Relaxed point defects in MgCN2 (R-3m)

Each is one defect in a periodic cell, named by the atoms that it adds and removes. Nearby atoms may have rearranged, and its site needn't be the most stable one. Unless it was free, the lattice is the bulk crystal's, which may come from another functional.

Mg in place of one N atom (C18Mg19N35, charge -2, atomic moments summing to 0.6 μB), loosely relaxed in r2SCAN+rVV10:
72
Lattice="4.8732 8.4406 0 -4.8732 8.4406 0 3.2488 1.8757 9.4135" pbc="T T T"
Mg -0.113 5.393 0.045
Mg 3.076 5.43 0.028
Mg 1.459 8.123 0.018
N -0.133 1.663 1.032
N -3.402 7.333 1.099
N 3.142 7.319 1.144
N -1.727 10.135 1.094
N 1.539 10.105 1.104
N -0.108 12.967 1.128
N 1.59 4.399 1.247
N -1.79 4.518 1.163
N -0.196 7.341 1.212
C -0.035 1.974 2.216
C -3.231 7.511 2.306
C 1.642 10.323 2.307
C -1.605 10.355 2.295
C 0.005 13.157 2.343
C 1.655 4.675 2.433
C -0.027 7.533 2.412
C 3.256 7.55 2.351
C 3.217 13.159 2.363
N 4.948 10.701 3.404
N 3.365 7.781 3.547
N 1.742 10.536 3.516
N -1.49 10.571 3.5
N 0.118 13.35 3.544
N 1.819 16.152 3.5
N 1.707 4.953 3.628
N 0.144 7.716 3.614
N 3.352 13.359 3.567
Mg 1.698 1.208 4.421
Mg 3.407 9.611 4.645
Mg 0.092 3.99 4.693
Mg -1.532 6.764 4.694
Mg 0.124 9.589 4.684
Mg 1.699 12.412 4.671
Mg 3.343 4.087 4.823
Mg 1.808 6.737 4.82
Mg 4.881 6.849 5.009
N 1.719 3.059 5.804
N -1.482 8.663 5.827
N 0.125 11.449 5.818
N 3.327 11.495 5.839
N 1.792 14.238 5.834
N 3.3 5.805 5.877
N 0.056 5.86 5.86
N 1.748 8.712 5.858
Mg 5.437 9.06 6.827
C 1.671 2.93 7.021
C -1.573 8.446 7.03
C 0.01 11.262 7.026
C 3.219 11.289 7.046
C 1.672 14.061 7.046
C 1.619 8.496 7.062
C 4.85 14.099 7.062
C 3.554 6.16 7.171
C 4.395 7.362 7.249
N 6.346 10.936 8.17
N -0.103 11.066 8.231
N 3.132 11.065 8.25
N 3.114 16.692 8.232
N 3.156 5.51 8.301
N 1.463 8.301 8.265
N 1.592 13.855 8.253
N 4.762 13.899 8.272
N 4.671 8.11 8.416
Mg 1.616 4.567 9.24
Mg 4.709 4.594 9.305
Mg 1.5 10.149 9.4
Mg 8.002 10.143 9.383
Mg 3.177 12.971 9.409
Mg 4.76 15.787 9.405

Mg in place of one N atom (C18Mg19N35, charge -4, atomic moments summing to 0.6 μB), loosely relaxed in r2SCAN+rVV10:
72
Lattice="4.8732 8.4406 0 -4.8732 8.4406 0 3.2488 1.8757 9.4135" pbc="T T T"
Mg -0.147 5.436 0.044
Mg 1.39 8.21 0.029
N -1.81 4.564 1.146
N -3.416 7.388 1.132
N -1.709 10.16 1.069
N 1.516 10.181 1.111
N -0.119 13.032 1.099
N -0.111 1.73 1.161
N 1.59 4.448 1.233
N -0.223 7.33 1.202
N 3.062 7.414 1.194
C 1.611 10.34 2.322
C -1.569 10.373 2.268
C 0.014 13.169 2.314
C 1.57 15.969 2.346
C 0.049 1.848 2.371
C 1.653 4.658 2.431
C -0.025 7.496 2.399
C 3.228 7.603 2.399
C 3.215 13.175 2.35
N 1.71 10.491 3.538
N -1.43 10.581 3.47
N 0.143 13.305 3.529
N 1.705 4.872 3.639
N 0.175 7.662 3.595
N 3.39 7.783 3.603
N 5.082 10.417 3.588
N 3.373 13.347 3.556
N 1.698 16.118 3.562
Mg -2.866 9.55 4.615
Mg 0.041 3.882 4.749
Mg 3.367 4.035 4.793
Mg 1.802 6.68 4.818
Mg -1.502 6.791 4.783
Mg 0.107 9.505 4.772
Mg 3.283 9.666 4.769
Mg 1.766 12.359 4.78
Mg 4.897 6.72 4.899
N 1.761 3.015 5.821
N 0.098 5.785 5.837
N -1.402 8.613 5.782
N 1.733 8.618 5.846
N 0.097 11.424 5.835
N 3.307 11.497 5.814
N 1.755 14.247 5.83
N 3.333 5.753 5.865
Mg 5.353 9.247 6.93
C 3.686 10.811 6.913
C 2.661 17.104 6.854
C 1.695 2.923 7.04
C -0.001 5.641 7.045
C -0.007 11.275 7.046
C 1.65 14.08 7.04
C 3.563 6.179 7.141
C 1.608 8.473 7.056
C 4.339 7.441 7.181
N 2.997 16.797 8.137
N 3.24 11.026 8.183
N 6.431 11.172 8.246
N 1.56 13.896 8.246
N 3.176 5.564 8.301
N 1.46 8.33 8.263
N -0.109 11.129 8.259
N 4.775 13.947 8.259
N 4.645 8.093 8.382
Mg 3.18 12.874 9.212
Mg 4.624 15.902 9.228
Mg 4.727 4.625 9.327
Mg 1.615 4.65 9.297
Mg 6.372 7.4 9.342
Mg 1.607 10.234 9.269
Mg 3.119 18.567 9.321

One Mg vacancy (C36Mg35N72, charge -2), relaxed in r2SCAN+rVV10:
143
Lattice="-4.8732 10.3162 -4.7068 11.3707 0.9378 4.7068 8.1219 0.9378 -9.4135" pbc="T T T"
N 5.069 10.204 -12.933
C 4.947 10.271 -11.733
N 6.491 7.508 -10.559
N 8.116 10.315 -10.562
N 3.245 7.503 -10.529
N 1.63 10.327 -10.47
N 4.851 10.323 -10.495
Mg 6.524 3.701 -9.402
Mg 4.869 6.574 -9.413
Mg 8.115 6.563 -9.421
Mg 3.246 9.409 -9.43
Mg 6.476 9.392 -9.443
Mg 9.745 9.386 -9.422
N 11.389 2.824 -8.281
N 3.234 5.632 -8.275
N 13.003 5.625 -8.276
N 6.478 5.666 -8.287
N 9.755 5.658 -8.296
N 1.624 8.426 -8.281
N 4.87 8.438 -8.291
N 8.107 8.448 -8.315
N 11.351 8.417 -8.3
N 14.626 8.42 -8.274
N 6.497 11.262 -8.326
N 9.704 11.254 -8.308
N 8.121 3.043 -8.203
N 12.801 11.144 -8.203
C 11.375 2.823 -7.057
C 6.486 5.647 -7.062
C 9.749 5.64 -7.071
C 13 5.628 -7.05
C 1.631 8.43 -7.055
C 4.867 8.435 -7.065
C 8.121 8.439 -7.088
C 11.366 8.428 -7.075
C 14.621 8.432 -7.05
C 6.497 11.258 -7.1
C 9.735 11.252 -7.082
C 4.857 2.824 -7.035
C 14.609 2.819 -7.039
C 8.115 2.911 -7.002
C 3.244 5.63 -7.049
C 16.238 5.639 -7.041
C 12.913 11.211 -7.003
N -1.597 8.426 -5.861
N 8.134 8.431 -5.862
N 6.497 11.254 -5.876
N 9.762 11.252 -5.856
N 4.863 2.821 -5.807
N 8.11 2.809 -5.763
N 11.365 2.824 -5.83
N 14.588 2.82 -5.814
N 3.253 5.628 -5.822
N 6.492 5.63 -5.833
N 9.746 5.626 -5.842
N 12.996 5.63 -5.823
N 16.223 5.657 -5.816
N 1.638 8.435 -5.829
N 4.864 8.434 -5.839
N 11.38 8.436 -5.847
Mg 3.24 1.865 -4.696
Mg 6.509 1.865 -4.707
Mg 9.717 1.864 -4.731
Mg 12.985 1.876 -4.718
Mg 16.301 1.878 -4.697
Mg 1.626 4.682 -4.702
Mg 4.876 4.687 -4.69
Mg 8.118 4.677 -4.709
Mg 11.363 4.685 -4.713
Mg 14.623 4.687 -4.695
Mg -0.003 7.506 -4.719
Mg 3.257 7.508 -4.701
Mg 6.503 7.516 -4.705
Mg 9.745 7.506 -4.724
Mg 12.994 7.511 -4.712
Mg -1.68 10.316 -4.717
Mg 1.636 10.318 -4.696
Mg 4.903 10.329 -4.683
Mg 8.111 10.328 -4.707
Mg 11.381 10.328 -4.718
N 6.51 9.384 -3.651
N 4.859 0.941 -3.558
N 3.24 3.757 -3.567
N 6.486 3.762 -3.552
N 9.757 3.759 -3.575
N 12.983 3.759 -3.585
N 16.218 3.768 -3.553
N -1.603 6.537 -3.598
N 1.624 6.563 -3.591
N 4.875 6.567 -3.572
N 8.129 6.563 -3.581
N 11.368 6.565 -3.592
N 0.033 9.373 -3.601
N 3.255 9.369 -3.584
N 9.757 9.372 -3.607
N 8.124 0.939 -3.538
C 1.708 0.982 -2.411
C 0 3.761 -2.364
C 12.99 3.763 -2.358
C 8.134 6.547 -2.352
C -1.618 6.555 -2.373
C 1.621 6.566 -2.364
C 11.376 6.564 -2.365
C 6.505 9.282 -2.411
C 0.012 9.375 -2.375
C 3.246 9.37 -2.357
C 9.764 9.369 -2.379
C 4.886 0.941 -2.332
C 8.123 0.935 -2.314
C 3.254 3.765 -2.339
C 6.499 3.754 -2.326
C 9.754 3.758 -2.349
C 4.872 6.553 -2.343
N 1.821 1.051 -1.211
N 6.5 9.151 -1.211
N 4.917 0.94 -1.106
N 8.124 0.931 -1.088
N 6.514 3.745 -1.099
N -0.005 3.774 -1.139
N 3.27 3.777 -1.114
N 9.751 3.756 -1.123
N 12.997 3.767 -1.133
N 4.866 6.537 -1.118
N 8.143 6.528 -1.127
N 1.618 6.569 -1.138
N 11.386 6.562 -1.139
N 3.232 9.37 -1.133
Mg 1.591 2.757 -0.002
Mg 4.876 2.808 0.009
Mg 8.145 2.801 0.029
Mg 11.374 2.784 0.016
Mg 3.25 5.628 0
Mg 6.506 5.631 0.008
Mg 9.751 5.62 0
Mg 4.908 8.499 0.001
Mg 8.097 8.493 -0.012
N 6.504 1.879 1.148
N 9.769 1.87 1.081
N 12.99 1.866 1.056
N 8.129 4.685 1.145
N 11.375 4.69 1.115
C 9.674 1.923 2.319
N 9.552 1.99 3.519
